Relaxed structures: ScZrN2

In ScZrN2, one Sc atom in 8 was replaced by Mo or Sb. All runs used one cell of 32 atoms, in which the atoms and the lattice relaxed.

ScZrN2 (P4/mmm), relaxed in HSE06:
{"group": "P4/mmm", "cell": {"a": 3.201, "c": 4.512}, "sites": [["N", "1b", 0, 0, 0.5], ["N", "1c", 0.5, 0.5, 0], ["Sc", "1a", 0, 0, 0], ["Zr", "1d", 0.5, 0.5, 0.5]]}

Mo substituting for Sc in ScZrN2 (P4/mmm), 1 in 8, relaxed in r2SCAN:
{"group": "I4/mmm", "cell": {"a": 9.069, "c": 9.029}, "sites": [["Mo", "2a", 0, 0, 0], ["N", "4d", 0, 0.5, 0.25], ["N", "4e", 0, 0, 0.2549], ["N", "8f", 0.25, 0.25, 0.25], ["N", "8i", 0, 0.2551, 0], ["N", "8j", 0, 0.2496, 0.5], ["Sc", "2b", 0, 0, 0.5], ["Sc", "4c", 0, 0.5, 0], ["Sc", "8h", 0.2486, 0.2486, 0], ["Zr", "16n", 0, 0.2471, 0.2469]]}

Mo substituting for Sc in ScZrN2 (P4/mmm), 1 in 8, relaxed in PBEsol:
{"group": "I4/mmm", "cell": {"a": 9.0, "c": 8.968}, "sites": [["Mo", "2a", 0, 0, 0], ["N", "4d", 0, 0.5, 0.25], ["N", "4e", 0, 0, 0.2529], ["N", "8f", 0.25, 0.25, 0.25], ["N", "8i", 0, 0.2529, 0], ["N", "8j", 0, 0.2498, 0.5], ["Sc", "2b", 0, 0, 0.5], ["Sc", "4c", 0, 0.5, 0], ["Sc", "8h", 0.2486, 0.2486, 0], ["Zr", "16n", 0, 0.2476, 0.2476]]}

Mo substituting for Sc in ScZrN2 (P4/mmm), 1 in 8, relaxed in r2SCAN+SOC:
{"group": "I4/mmm", "cell": {"a": 9.069, "c": 9.029}, "sites": [["Mo", "2a", 0, 0, 0], ["N", "4d", 0, 0.5, 0.25], ["N", "4e", 0, 0, 0.2549], ["N", "8f", 0.25, 0.25, 0.25], ["N", "8i", 0, 0.2552, 0], ["N", "8j", 0, 0.2496, 0.5], ["Sc", "2b", 0, 0, 0.5], ["Sc", "4c", 0, 0.5, 0], ["Sc", "8h", 0.2486, 0.2486, 0], ["Zr", "16n", 0, 0.2471, 0.2469]]}

Mo substituting for Sc in ScZrN2 (P4/mmm), 1 in 8, relaxed in HSE06:
{"group": "I4/mmm", "cell": {"a": 9.033, "c": 8.99}, "sites": [["Mo", "2a", 0, 0, 0], ["N", "4d", 0, 0.5, 0.25], ["N", "4e", 0, 0, 0.2559], ["N", "8f", 0.25, 0.25, 0.25], ["N", "8i", 0, 0.2566, 0], ["N", "8j", 0, 0.2495, 0.5], ["Sc", "2b", 0, 0, 0.5], ["Sc", "4c", 0, 0.5, 0], ["Sc", "8h", 0.2484, 0.2484, 0], ["Zr", "16n", 0, 0.2465, 0.2462]]}

Sb substituting for Sc in ScZrN2 (P4/mmm), 1 in 8, relaxed in r2SCAN:
{"group": "I4/mmm", "cell": {"a": 9.147, "c": 9.116}, "sites": [["N", "4d", 0, 0.5, 0.25], ["N", "4e", 0, 0, 0.2566], ["N", "8f", 0.25, 0.25, 0.25], ["N", "8i", 0, 0.257, 0], ["N", "8j", 0, 0.2491, 0.5], ["Sb", "2a", 0, 0, 0], ["Sc", "2b", 0, 0, 0.5], ["Sc", "4c", 0, 0.5, 0], ["Sc", "8h", 0.249, 0.249, 0.5], ["Zr", "16n", 0, 0.2536, 0.2534]]}

Sb substituting for Sc in ScZrN2 (P4/mmm), 1 in 8, relaxed in PBEsol:
{"group": "I4/mmm", "cell": {"a": 9.082, "c": 9.053}, "sites": [["N", "4d", 0, 0.5, 0.25], ["N", "4e", 0, 0, 0.2567], ["N", "8f", 0.25, 0.25, 0.25], ["N", "8i", 0, 0.2571, 0], ["N", "8j", 0, 0.2491, 0.5], ["Sb", "2a", 0, 0, 0], ["Sc", "2b", 0, 0, 0.5], ["Sc", "4c", 0, 0.5, 0], ["Sc", "8h", 0.2488, 0.2488, 0.5], ["Zr", "16n", 0, 0.2533, 0.2533]]}

Sb substituting for Sc in ScZrN2 (P4/mmm), 1 in 8, relaxed in r2SCAN+SOC:
{"group": "I4/mmm", "cell": {"a": 9.147, "c": 9.116}, "sites": [["N", "4d", 0, 0.5, 0.25], ["N", "4e", 0, 0, 0.2567], ["N", "8f", 0.25, 0.25, 0.25], ["N", "8i", 0, 0.257, 0], ["N", "8j", 0, 0.2491, 0.5], ["Sb", "2a", 0, 0, 0], ["Sc", "2b", 0, 0, 0.5], ["Sc", "4c", 0, 0.5, 0], ["Sc", "8h", 0.249, 0.249, 0.5], ["Zr", "16n", 0, 0.2536, 0.2534]]}

Sb substituting for Sc in ScZrN2 (P4/mmm), 1 in 8, relaxed in HSE06:
{"group": "I4/mmm", "cell": {"a": 9.111, "c": 9.081}, "sites": [["N", "4d", 0, 0.5, 0.25], ["N", "4e", 0, 0, 0.2568], ["N", "8f", 0.25, 0.25, 0.25], ["N", "8i", 0, 0.2571, 0], ["N", "8j", 0, 0.249, 0.5], ["Sb", "2a", 0, 0, 0], ["Sc", "2b", 0, 0, 0.5], ["Sc", "4c", 0, 0.5, 0], ["Sc", "8h", 0.249, 0.249, 0.5], ["Zr", "16n", 0, 0.2539, 0.2531]]}
